Relaxed structures from a DFT study of the Cu adatom on fcc Cu(110)

They can include metastable forms and reference structures, such as a clean host or a free molecule. Learned potentials proposed many of the starting structures, and made any amorphous part.

The clean face (Cu7), relaxed in r2SCAN with the first 3 atoms held:
7
Lattice="2.5284 0 0 0 3.5757 0 0 0 23" pbc="T T F"
Cu 0 0 6.5
Cu 1.264 1.788 7.764
Cu 0 0 9.028
Cu 1.264 1.788 10.293
Cu 0 0 11.542
Cu 1.264 1.788 12.852
Cu 0 0 13.988

A slab (Cu84), relaxed in r2SCAN with the first 36 atoms held:
84
Lattice="7.5851 -7.1513 0 7.5851 7.1513 0 0 0 23" pbc="T T F"
Cu 5.057 -3.576 6.5
Cu 7.585 -3.576 6.5
Cu 10.114 -3.576 6.5
Cu 0 0 6.5
Cu 2.528 0 6.5
Cu 5.057 0 6.5
Cu 7.585 0 6.5
Cu 10.114 0 6.5
Cu 12.642 0 6.5
Cu 5.057 3.576 6.5
Cu 7.585 3.576 6.5
Cu 10.114 3.576 6.5
Cu 6.321 -5.364 7.764
Cu 8.849 -5.364 7.764
Cu 3.793 -1.788 7.764
Cu 6.321 -1.788 7.764
Cu 8.849 -1.788 7.764
Cu 11.378 -1.788 7.764
Cu 3.793 1.788 7.764
Cu 6.321 1.788 7.764
Cu 8.849 1.788 7.764
Cu 11.378 1.788 7.764
Cu 6.321 5.363 7.764
Cu 8.849 5.364 7.764
Cu 5.057 -3.576 9.028
Cu 7.585 -3.576 9.028
Cu 10.114 -3.576 9.028
Cu 0 0 9.028
Cu 2.528 0 9.028
Cu 5.057 0 9.028
Cu 7.585 0 9.028
Cu 10.114 0 9.028
Cu 12.642 0 9.028
Cu 5.057 3.576 9.028
Cu 7.585 3.576 9.028
Cu 10.114 3.576 9.028
Cu 6.321 -5.364 10.293
Cu 8.849 -5.364 10.293
Cu 3.793 -1.788 10.293
Cu 6.321 -1.788 10.293
Cu 8.849 -1.788 10.293
Cu 11.378 -1.788 10.293
Cu 3.793 1.788 10.293
Cu 6.321 1.788 10.293
Cu 8.849 1.788 10.293
Cu 11.378 1.788 10.293
Cu 6.321 5.363 10.293
Cu 8.849 5.364 10.293
Cu 5.057 -3.576 11.543
Cu 7.585 -3.576 11.543
Cu 10.114 -3.576 11.543
Cu 0 0 11.543
Cu 2.528 0 11.543
Cu 5.057 0 11.543
Cu 7.585 0 11.543
Cu 10.114 0 11.543
Cu 12.642 0 11.543
Cu 5.057 3.576 11.543
Cu 7.585 3.576 11.543
Cu 10.114 3.576 11.543
Cu 6.321 -5.364 12.853
Cu 8.849 -5.364 12.853
Cu 3.793 -1.788 12.853
Cu 6.321 -1.788 12.853
Cu 8.849 -1.788 12.853
Cu 11.378 -1.788 12.853
Cu 3.793 1.788 12.853
Cu 6.321 1.788 12.853
Cu 8.849 1.788 12.853
Cu 11.378 1.788 12.853
Cu 6.321 5.363 12.853
Cu 8.849 5.364 12.853
Cu 5.057 -3.576 13.99
Cu 7.585 -3.576 13.99
Cu 10.114 -3.576 13.99
Cu 0 0 13.99
Cu 2.528 0 13.99
Cu 5.057 0 13.99
Cu 7.585 0 13.99
Cu 10.114 0 13.99
Cu 12.642 0 13.99
Cu 5.057 3.576 13.99
Cu 7.585 3.576 13.99
Cu 10.114 3.576 13.99

A slab (Cu85), relaxed in r2SCAN with the first 36 atoms held:
85
Lattice="7.5851 -7.1513 0 7.5851 7.1513 0 0 0 23" pbc="T T F"
Cu 5.057 -3.576 6.5
Cu 7.585 -3.576 6.5
Cu 10.114 -3.576 6.5
Cu 0 0 6.5
Cu 2.528 0 6.5
Cu 5.057 0 6.5
Cu 7.585 0 6.5
Cu 10.114 0 6.5
Cu 12.642 0 6.5
Cu 5.057 3.576 6.5
Cu 7.585 3.576 6.5
Cu 10.114 3.576 6.5
Cu 6.321 -5.364 7.764
Cu 8.849 -5.364 7.764
Cu 3.793 -1.788 7.764
Cu 6.321 -1.788 7.764
Cu 8.849 -1.788 7.764
Cu 11.378 -1.788 7.764
Cu 3.793 1.788 7.764
Cu 6.321 1.788 7.764
Cu 8.849 1.788 7.764
Cu 11.378 1.788 7.764
Cu 6.321 5.363 7.764
Cu 8.849 5.364 7.764
Cu 5.057 -3.576 9.028
Cu 7.585 -3.576 9.028
Cu 10.114 -3.576 9.028
Cu 0 0 9.028
Cu 2.528 0 9.028
Cu 5.057 0 9.028
Cu 7.585 0 9.028
Cu 10.114 0 9.028
Cu 12.642 0 9.028
Cu 5.057 3.576 9.028
Cu 7.585 3.576 9.028
Cu 10.114 3.576 9.028
Cu 6.321 -5.364 10.3
Cu 8.849 -5.364 10.29
Cu 3.794 -1.791 10.293
Cu 6.319 -1.785 10.293
Cu 8.849 -1.782 10.291
Cu 11.379 -1.785 10.293
Cu 3.792 1.788 10.3
Cu 6.32 1.788 10.293
Cu 8.849 1.788 10.293
Cu 11.379 1.788 10.293
Cu 6.319 5.36 10.293
Cu 8.849 5.358 10.291
Cu 5.057 -3.576 11.55
Cu 7.58 -3.563 11.541
Cu 10.118 -3.563 11.541
Cu 2.533 -0.013 11.541
Cu 5.056 0.001 11.55
Cu 7.584 0.004 11.545
Cu 10.115 0.004 11.545
Cu 12.642 0 11.55
Cu 5.056 3.575 11.55
Cu 7.584 3.571 11.545
Cu 10.115 3.571 11.545
Cu 7.58 7.139 11.541
Cu 8.849 -5.364 12.768
Cu 8.849 -1.782 12.847
Cu 8.849 5.358 12.847
Cu 6.317 -5.364 12.867
Cu 3.79 -1.786 12.854
Cu 6.323 -1.79 12.854
Cu 11.375 -1.79 12.854
Cu 3.797 1.788 12.867
Cu 6.32 1.788 12.861
Cu 8.849 1.788 12.858
Cu 11.379 1.788 12.861
Cu 6.323 5.365 12.854
Cu 5.057 -3.568 13.996
Cu 7.588 -3.56 14.023
Cu 10.11 -3.561 14.023
Cu 2.525 -0.015 14.023
Cu 5.056 -0.007 13.996
Cu 7.585 -0.003 13.993
Cu 10.113 -0.003 13.993
Cu 12.642 -0.008 13.996
Cu 5.056 3.583 13.996
Cu 7.585 3.578 13.993
Cu 10.113 3.578 13.993
Cu 7.588 7.136 14.023
Cu 8.848 -5.364 15.102

A slab (Cu85), relaxed in r2SCAN with the first 36 atoms held:
85
Lattice="7.5851 -7.1513 0 7.5851 7.1513 0 0 0 23" pbc="T T F"
Cu 5.057 -3.576 6.5
Cu 7.585 -3.576 6.5
Cu 10.114 -3.576 6.5
Cu 0 0 6.5
Cu 2.528 0 6.5
Cu 5.057 0 6.5
Cu 7.585 0 6.5
Cu 10.114 0 6.5
Cu 12.642 0 6.5
Cu 5.057 3.576 6.5
Cu 7.585 3.576 6.5
Cu 10.114 3.576 6.5
Cu 6.321 -5.364 7.764
Cu 8.849 -5.364 7.764
Cu 3.793 -1.788 7.764
Cu 6.321 -1.788 7.764
Cu 8.849 -1.788 7.764
Cu 11.378 -1.788 7.764
Cu 3.793 1.788 7.764
Cu 6.321 1.788 7.764
Cu 8.849 1.788 7.764
Cu 11.378 1.788 7.764
Cu 6.321 5.363 7.764
Cu 8.849 5.364 7.764
Cu 5.057 -3.576 9.028
Cu 7.585 -3.576 9.028
Cu 10.114 -3.576 9.028
Cu 0 0 9.028
Cu 2.528 0 9.028
Cu 5.057 0 9.028
Cu 7.585 0 9.028
Cu 10.114 0 9.028
Cu 12.642 0 9.028
Cu 5.057 3.576 9.028
Cu 7.585 3.576 9.028
Cu 10.114 3.576 9.028
Cu 6.325 -5.361 10.294
Cu 8.846 -5.361 10.294
Cu 3.784 -1.782 10.296
Cu 6.315 -1.773 10.288
Cu 8.856 -1.773 10.288
Cu 11.387 -1.782 10.297
Cu 3.783 1.782 10.296
Cu 6.315 1.774 10.288
Cu 8.856 1.774 10.288
Cu 11.387 1.782 10.297
Cu 6.324 5.361 10.294
Cu 8.846 5.361 10.294
Cu 5.043 -3.544 11.54
Cu 7.586 -3.528 11.525
Cu 10.128 -3.544 11.541
Cu 7.585 0.001 11.547
Cu 5.042 3.543 11.542
Cu 7.585 3.529 11.526
Cu 10.128 3.544 11.541
Cu 0 0 11.598
Cu 2.52 0 11.56
Cu 5.046 0.001 11.553
Cu 10.125 0.001 11.553
Cu 12.651 0 11.56
Cu 6.306 -5.301 12.777
Cu 8.865 -5.302 12.778
Cu 6.304 5.301 12.777
Cu 8.866 5.301 12.776
Cu 3.767 -1.763 12.88
Cu 6.311 -1.768 12.86
Cu 8.86 -1.768 12.861
Cu 11.403 -1.764 12.88
Cu 3.767 1.763 12.881
Cu 6.311 1.77 12.862
Cu 8.859 1.77 12.862
Cu 11.404 1.764 12.88
Cu 5.058 -3.564 13.999
Cu 7.586 -3.56 14.005
Cu 10.113 -3.565 14
Cu 2.279 0 14.034
Cu 5.008 0 14.009
Cu 7.585 0 14.005
Cu 10.162 0 14.009
Cu 12.894 0.001 14.035
Cu 5.057 3.565 14.001
Cu 7.585 3.563 14.006
Cu 10.113 3.566 14
Cu 7.583 -5.971 14.663
Cu 7.585 5.988 14.655

The clean face (Cu10), relaxed in r2SCAN with the first 6 atoms held:
10
Lattice="2.5284 0 0 0 3.5757 0 0 0 26" pbc="T T F"
Cu 1.264 1.788 6.5
Cu 0 0 7.764
Cu 1.264 1.788 9.028
Cu 0 0 10.293
Cu 1.264 1.788 11.557
Cu 0 0 12.821
Cu 1.264 1.788 14.097
Cu 0 0 15.343
Cu 1.264 1.788 16.66
Cu 0 0 17.794

A slab (Cu160), relaxed in r2SCAN with the first 96 atoms held:
160
Lattice="10.1135 -7.1513 0 10.1135 7.1513 0 0 0 26" pbc="T T F"
Cu 8.849 -5.364 6.5
Cu 11.378 -5.364 6.5
Cu 3.793 -1.788 6.5
Cu 6.321 -1.788 6.5
Cu 8.849 -1.788 6.5
Cu 11.378 -1.788 6.5
Cu 13.906 -1.788 6.5
Cu 16.434 -1.788 6.5
Cu 3.793 1.788 6.5
Cu 6.321 1.788 6.5
Cu 8.849 1.788 6.5
Cu 11.378 1.788 6.5
Cu 13.906 1.788 6.5
Cu 16.434 1.788 6.5
Cu 8.849 5.364 6.5
Cu 11.378 5.364 6.5
Cu 5.057 -3.576 7.764
Cu 7.585 -3.576 7.764
Cu 10.114 -3.576 7.764
Cu 12.642 -3.576 7.764
Cu 0 0 7.764
Cu 2.528 0 7.764
Cu 5.057 0 7.764
Cu 7.585 0 7.764
Cu 10.114 0 7.764
Cu 12.642 0 7.764
Cu 15.17 0 7.764
Cu 17.699 0 7.764
Cu 5.057 3.576 7.764
Cu 7.585 3.576 7.764
Cu 10.114 3.576 7.764
Cu 12.642 3.576 7.764
Cu 8.849 -5.364 9.028
Cu 11.378 -5.364 9.028
Cu 3.793 -1.788 9.028
Cu 6.321 -1.788 9.028
Cu 8.849 -1.788 9.028
Cu 11.378 -1.788 9.028
Cu 13.906 -1.788 9.028
Cu 16.434 -1.788 9.028
Cu 3.793 1.788 9.028
Cu 6.321 1.788 9.028
Cu 8.849 1.788 9.028
Cu 11.378 1.788 9.028
Cu 13.906 1.788 9.028
Cu 16.434 1.788 9.028
Cu 8.849 5.364 9.028
Cu 11.378 5.364 9.028
Cu 5.057 -3.576 10.293
Cu 7.585 -3.576 10.293
Cu 10.114 -3.576 10.293
Cu 12.642 -3.576 10.293
Cu 0 0 10.293
Cu 2.528 0 10.293
Cu 5.057 0 10.293
Cu 7.585 0 10.293
Cu 10.114 0 10.293
Cu 12.642 0 10.293
Cu 15.17 0 10.293
Cu 17.699 0 10.293
Cu 5.057 3.576 10.293
Cu 7.585 3.576 10.293
Cu 10.114 3.576 10.293
Cu 12.642 3.576 10.293
Cu 8.849 -5.364 11.557
Cu 11.378 -5.364 11.557
Cu 3.793 -1.788 11.557
Cu 6.321 -1.788 11.557
Cu 8.849 -1.788 11.557
Cu 11.378 -1.788 11.557
Cu 13.906 -1.788 11.557
Cu 16.434 -1.788 11.557
Cu 3.793 1.788 11.557
Cu 6.321 1.788 11.557
Cu 8.849 1.788 11.557
Cu 11.378 1.788 11.557
Cu 13.906 1.788 11.557
Cu 16.434 1.788 11.557
Cu 8.849 5.364 11.557
Cu 11.378 5.364 11.557
Cu 5.057 -3.576 12.821
Cu 7.585 -3.576 12.821
Cu 10.114 -3.576 12.821
Cu 12.642 -3.576 12.821
Cu 0 0 12.821
Cu 2.528 0 12.821
Cu 5.057 0 12.821
Cu 7.585 0 12.821
Cu 10.114 0 12.821
Cu 12.642 0 12.821
Cu 15.17 0 12.821
Cu 17.699 0 12.821
Cu 5.057 3.576 12.821
Cu 7.585 3.576 12.821
Cu 10.114 3.576 12.821
Cu 12.642 3.576 12.821
Cu 8.849 -5.364 14.089
Cu 11.378 -5.364 14.089
Cu 3.793 -1.788 14.089
Cu 6.321 -1.788 14.089
Cu 8.849 -1.788 14.089
Cu 11.378 -1.788 14.089
Cu 13.906 -1.788 14.089
Cu 16.434 -1.788 14.089
Cu 3.793 1.788 14.089
Cu 6.321 1.788 14.089
Cu 8.849 1.788 14.089
Cu 11.378 1.788 14.089
Cu 13.906 1.788 14.089
Cu 16.434 1.788 14.089
Cu 8.849 5.364 14.089
Cu 11.378 5.364 14.089
Cu 5.057 -3.576 15.337
Cu 7.585 -3.576 15.337
Cu 10.114 -3.576 15.337
Cu 12.642 -3.576 15.337
Cu 0 0 15.337
Cu 2.528 0 15.337
Cu 5.057 0 15.337
Cu 7.585 0 15.337
Cu 10.114 0 15.337
Cu 12.642 0 15.337
Cu 15.17 0 15.337
Cu 17.699 0 15.337
Cu 5.057 3.576 15.337
Cu 7.585 3.576 15.337
Cu 10.114 3.576 15.337
Cu 12.642 3.576 15.337
Cu 8.849 -5.364 16.661
Cu 11.378 -5.364 16.661
Cu 3.793 -1.788 16.661
Cu 6.321 -1.788 16.661
Cu 8.849 -1.788 16.661
Cu 11.378 -1.788 16.661
Cu 13.906 -1.788 16.661
Cu 16.434 -1.788 16.661
Cu 3.793 1.788 16.661
Cu 6.321 1.788 16.661
Cu 8.849 1.788 16.661
Cu 11.378 1.788 16.661
Cu 13.906 1.788 16.661
Cu 16.434 1.788 16.661
Cu 8.849 5.364 16.661
Cu 11.378 5.364 16.661
Cu 5.057 -3.576 17.794
Cu 7.585 -3.576 17.794
Cu 10.114 -3.576 17.794
Cu 12.642 -3.576 17.794
Cu 0 0 17.794
Cu 2.528 0 17.794
Cu 5.057 0 17.794
Cu 7.585 0 17.794
Cu 10.114 0 17.794
Cu 12.642 0 17.794
Cu 15.17 0 17.794
Cu 17.699 0 17.794
Cu 5.057 3.576 17.794
Cu 7.585 3.576 17.794
Cu 10.114 3.576 17.794
Cu 12.642 3.576 17.794

A slab (Cu161), relaxed in r2SCAN with the first 96 atoms held:
161
Lattice="10.1135 -7.1513 0 10.1135 7.1513 0 0 0 26" pbc="T T F"
Cu 8.849 -5.364 6.5
Cu 11.378 -5.364 6.5
Cu 3.793 -1.788 6.5
Cu 6.321 -1.788 6.5
Cu 8.849 -1.788 6.5
Cu 11.378 -1.788 6.5
Cu 13.906 -1.788 6.5
Cu 16.434 -1.788 6.5
Cu 3.793 1.788 6.5
Cu 6.321 1.788 6.5
Cu 8.849 1.788 6.5
Cu 11.378 1.788 6.5
Cu 13.906 1.788 6.5
Cu 16.434 1.788 6.5
Cu 8.849 5.364 6.5
Cu 11.378 5.364 6.5
Cu 5.057 -3.576 7.764
Cu 7.585 -3.576 7.764
Cu 10.114 -3.576 7.764
Cu 12.642 -3.576 7.764
Cu 0 0 7.764
Cu 2.528 0 7.764
Cu 5.057 0 7.764
Cu 7.585 0 7.764
Cu 10.114 0 7.764
Cu 12.642 0 7.764
Cu 15.17 0 7.764
Cu 17.699 0 7.764
Cu 5.057 3.576 7.764
Cu 7.585 3.576 7.764
Cu 10.114 3.576 7.764
Cu 12.642 3.576 7.764
Cu 8.849 -5.364 9.028
Cu 11.378 -5.364 9.028
Cu 3.793 -1.788 9.028
Cu 6.321 -1.788 9.028
Cu 8.849 -1.788 9.028
Cu 11.378 -1.788 9.028
Cu 13.906 -1.788 9.028
Cu 16.434 -1.788 9.028
Cu 3.793 1.788 9.028
Cu 6.321 1.788 9.028
Cu 8.849 1.788 9.028
Cu 11.378 1.788 9.028
Cu 13.906 1.788 9.028
Cu 16.434 1.788 9.028
Cu 8.849 5.364 9.028
Cu 11.378 5.364 9.028
Cu 5.057 -3.576 10.293
Cu 7.585 -3.576 10.293
Cu 10.114 -3.576 10.293
Cu 12.642 -3.576 10.293
Cu 0 0 10.293
Cu 2.528 0 10.293
Cu 5.057 0 10.293
Cu 7.585 0 10.293
Cu 10.114 0 10.293
Cu 12.642 0 10.293
Cu 15.17 0 10.293
Cu 17.699 0 10.293
Cu 5.057 3.576 10.293
Cu 7.585 3.576 10.293
Cu 10.114 3.576 10.293
Cu 12.642 3.576 10.293
Cu 8.849 -5.364 11.557
Cu 11.378 -5.364 11.557
Cu 3.793 -1.788 11.557
Cu 6.321 -1.788 11.557
Cu 8.849 -1.788 11.557
Cu 11.378 -1.788 11.557
Cu 13.906 -1.788 11.557
Cu 16.434 -1.788 11.557
Cu 3.793 1.788 11.557
Cu 6.321 1.788 11.557
Cu 8.849 1.788 11.557
Cu 11.378 1.788 11.557
Cu 13.906 1.788 11.557
Cu 16.434 1.788 11.557
Cu 8.849 5.364 11.557
Cu 11.378 5.364 11.557
Cu 5.057 -3.576 12.821
Cu 7.585 -3.576 12.821
Cu 10.114 -3.576 12.821
Cu 12.642 -3.576 12.821
Cu 0 0 12.821
Cu 2.528 0 12.821
Cu 5.057 0 12.821
Cu 7.585 0 12.821
Cu 10.114 0 12.821
Cu 12.642 0 12.821
Cu 15.17 0 12.821
Cu 17.699 0 12.821
Cu 5.057 3.576 12.821
Cu 7.585 3.576 12.821
Cu 10.114 3.576 12.821
Cu 12.642 3.576 12.821
Cu 8.851 -5.364 14.093
Cu 11.378 -5.364 14.083
Cu 3.794 -1.79 14.087
Cu 6.321 -1.788 14.091
Cu 8.848 -1.785 14.087
Cu 11.378 -1.783 14.086
Cu 13.908 -1.786 14.087
Cu 16.434 -1.788 14.09
Cu 3.791 1.787 14.094
Cu 6.319 1.788 14.089
Cu 8.849 1.788 14.088
Cu 11.378 1.788 14.089
Cu 13.907 1.788 14.088
Cu 16.436 1.788 14.089
Cu 8.848 5.36 14.088
Cu 11.378 5.359 14.086
Cu 5.059 -3.578 15.336
Cu 7.587 -3.575 15.34
Cu 10.11 -3.563 15.332
Cu 12.647 -3.564 15.332
Cu 2.533 -0.013 15.333
Cu 5.056 -0.001 15.341
Cu 7.585 0.003 15.337
Cu 10.113 0.003 15.337
Cu 12.644 0.003 15.336
Cu 15.172 0.003 15.336
Cu 17.7 -0.001 15.34
Cu 5.056 3.576 15.341
Cu 7.584 3.573 15.337
Cu 10.113 3.572 15.337
Cu 12.643 3.573 15.337
Cu 10.108 7.139 15.332
Cu 11.378 -5.364 16.57
Cu 8.847 -5.363 16.67
Cu 3.791 -1.788 16.66
Cu 6.321 -1.788 16.661
Cu 8.851 -1.788 16.661
Cu 11.379 -1.783 16.653
Cu 13.905 -1.788 16.66
Cu 16.434 -1.788 16.661
Cu 3.794 1.788 16.672
Cu 6.32 1.787 16.667
Cu 8.849 1.787 16.662
Cu 11.378 1.788 16.664
Cu 13.906 1.788 16.662
Cu 16.436 1.788 16.666
Cu 8.851 5.364 16.661
Cu 11.377 5.359 16.654
Cu 5.057 -3.574 17.793
Cu 7.587 -3.568 17.795
Cu 10.118 -3.562 17.82
Cu 12.638 -3.561 17.82
Cu 15.169 -3.569 17.796
Cu 2.525 -0.015 17.821
Cu 5.055 -0.007 17.796
Cu 7.586 -0.002 17.793
Cu 10.114 -0.002 17.794
Cu 12.643 -0.002 17.793
Cu 15.17 -0.001 17.792
Cu 17.7 -0.007 17.795
Cu 7.585 3.577 17.792
Cu 10.113 3.577 17.794
Cu 12.642 3.578 17.793
Cu 10.117 7.139 17.82
Cu 11.379 -5.364 18.91

A slab (Cu161), relaxed in r2SCAN with the first 96 atoms held:
161
Lattice="10.1135 -7.1513 0 10.1135 7.1513 0 0 0 26" pbc="T T F"
Cu 8.849 -5.364 6.5
Cu 11.378 -5.364 6.5
Cu 3.793 -1.788 6.5
Cu 6.321 -1.788 6.5
Cu 8.849 -1.788 6.5
Cu 11.378 -1.788 6.5
Cu 13.906 -1.788 6.5
Cu 16.434 -1.788 6.5
Cu 3.793 1.788 6.5
Cu 6.321 1.788 6.5
Cu 8.849 1.788 6.5
Cu 11.378 1.788 6.5
Cu 13.906 1.788 6.5
Cu 16.434 1.788 6.5
Cu 8.849 5.364 6.5
Cu 11.378 5.364 6.5
Cu 5.057 -3.576 7.764
Cu 7.585 -3.576 7.764
Cu 10.114 -3.576 7.764
Cu 12.642 -3.576 7.764
Cu 0 0 7.764
Cu 2.528 0 7.764
Cu 5.057 0 7.764
Cu 7.585 0 7.764
Cu 10.114 0 7.764
Cu 12.642 0 7.764
Cu 15.17 0 7.764
Cu 17.699 0 7.764
Cu 5.057 3.576 7.764
Cu 7.585 3.576 7.764
Cu 10.114 3.576 7.764
Cu 12.642 3.576 7.764
Cu 8.849 -5.364 9.028
Cu 11.378 -5.364 9.028
Cu 3.793 -1.788 9.028
Cu 6.321 -1.788 9.028
Cu 8.849 -1.788 9.028
Cu 11.378 -1.788 9.028
Cu 13.906 -1.788 9.028
Cu 16.434 -1.788 9.028
Cu 3.793 1.788 9.028
Cu 6.321 1.788 9.028
Cu 8.849 1.788 9.028
Cu 11.378 1.788 9.028
Cu 13.906 1.788 9.028
Cu 16.434 1.788 9.028
Cu 8.849 5.364 9.028
Cu 11.378 5.364 9.028
Cu 5.057 -3.576 10.293
Cu 7.585 -3.576 10.293
Cu 10.114 -3.576 10.293
Cu 12.642 -3.576 10.293
Cu 0 0 10.293
Cu 2.528 0 10.293
Cu 5.057 0 10.293
Cu 7.585 0 10.293
Cu 10.114 0 10.293
Cu 12.642 0 10.293
Cu 15.17 0 10.293
Cu 17.699 0 10.293
Cu 5.057 3.576 10.293
Cu 7.585 3.576 10.293
Cu 10.114 3.576 10.293
Cu 12.642 3.576 10.293
Cu 8.849 -5.364 11.557
Cu 11.378 -5.364 11.557
Cu 3.793 -1.788 11.557
Cu 6.321 -1.788 11.557
Cu 8.849 -1.788 11.557
Cu 11.378 -1.788 11.557
Cu 13.906 -1.788 11.557
Cu 16.434 -1.788 11.557
Cu 3.793 1.788 11.557
Cu 6.321 1.788 11.557
Cu 8.849 1.788 11.557
Cu 11.378 1.788 11.557
Cu 13.906 1.788 11.557
Cu 16.434 1.788 11.557
Cu 8.849 5.364 11.557
Cu 11.378 5.364 11.557
Cu 5.057 -3.576 12.821
Cu 7.585 -3.576 12.821
Cu 10.114 -3.576 12.821
Cu 12.642 -3.576 12.821
Cu 0 0 12.821
Cu 2.528 0 12.821
Cu 5.057 0 12.821
Cu 7.585 0 12.821
Cu 10.114 0 12.821
Cu 12.642 0 12.821
Cu 15.17 0 12.821
Cu 17.699 0 12.821
Cu 5.057 3.576 12.821
Cu 7.585 3.576 12.821
Cu 10.114 3.576 12.821
Cu 12.642 3.576 12.821
Cu 8.852 -5.363 14.085
Cu 11.375 -5.363 14.085
Cu 3.79 -1.787 14.095
Cu 6.313 -1.782 14.089
Cu 8.845 -1.776 14.083
Cu 11.382 -1.776 14.083
Cu 13.914 -1.782 14.089
Cu 16.438 -1.788 14.095
Cu 3.79 1.788 14.096
Cu 6.313 1.782 14.089
Cu 8.845 1.776 14.083
Cu 11.382 1.777 14.083
Cu 13.914 1.783 14.089
Cu 16.438 1.788 14.095
Cu 8.852 5.363 14.085
Cu 11.375 5.363 14.085
Cu 5.057 -3.576 15.345
Cu 7.571 -3.55 15.33
Cu 12.656 -3.55 15.33
Cu 10.114 -3.536 15.316
Cu 2.521 0 15.348
Cu 5.05 0 15.346
Cu 7.577 0 15.34
Cu 10.114 0 15.339
Cu 12.65 0 15.34
Cu 15.177 0 15.346
Cu 17.706 0 15.348
Cu 10.114 3.536 15.316
Cu 5.057 3.576 15.345
Cu 7.571 3.55 15.329
Cu 12.656 3.55 15.33
Cu 0 0 15.381
Cu 8.836 -5.307 16.578
Cu 11.39 -5.307 16.578
Cu 8.836 5.308 16.578
Cu 11.391 5.308 16.578
Cu 3.765 -1.766 16.681
Cu 6.306 -1.781 16.674
Cu 8.845 -1.777 16.662
Cu 11.382 -1.777 16.662
Cu 13.921 -1.781 16.674
Cu 16.462 -1.766 16.681
Cu 3.765 1.766 16.681
Cu 6.306 1.781 16.674
Cu 8.845 1.778 16.662
Cu 11.382 1.778 16.662
Cu 13.921 1.781 16.674
Cu 16.462 1.766 16.681
Cu 5.057 -3.576 17.787
Cu 7.591 -3.572 17.801
Cu 10.114 -3.566 17.808
Cu 12.636 -3.572 17.801
Cu 2.278 0 17.829
Cu 5.001 0 17.805
Cu 7.566 0 17.801
Cu 10.114 0 17.798
Cu 12.661 0 17.801
Cu 15.226 0 17.805
Cu 17.949 0 17.829
Cu 5.057 3.576 17.787
Cu 7.591 3.572 17.801
Cu 10.113 3.566 17.808
Cu 12.636 3.572 17.801
Cu 10.113 -5.978 18.47
Cu 10.113 5.978 18.47
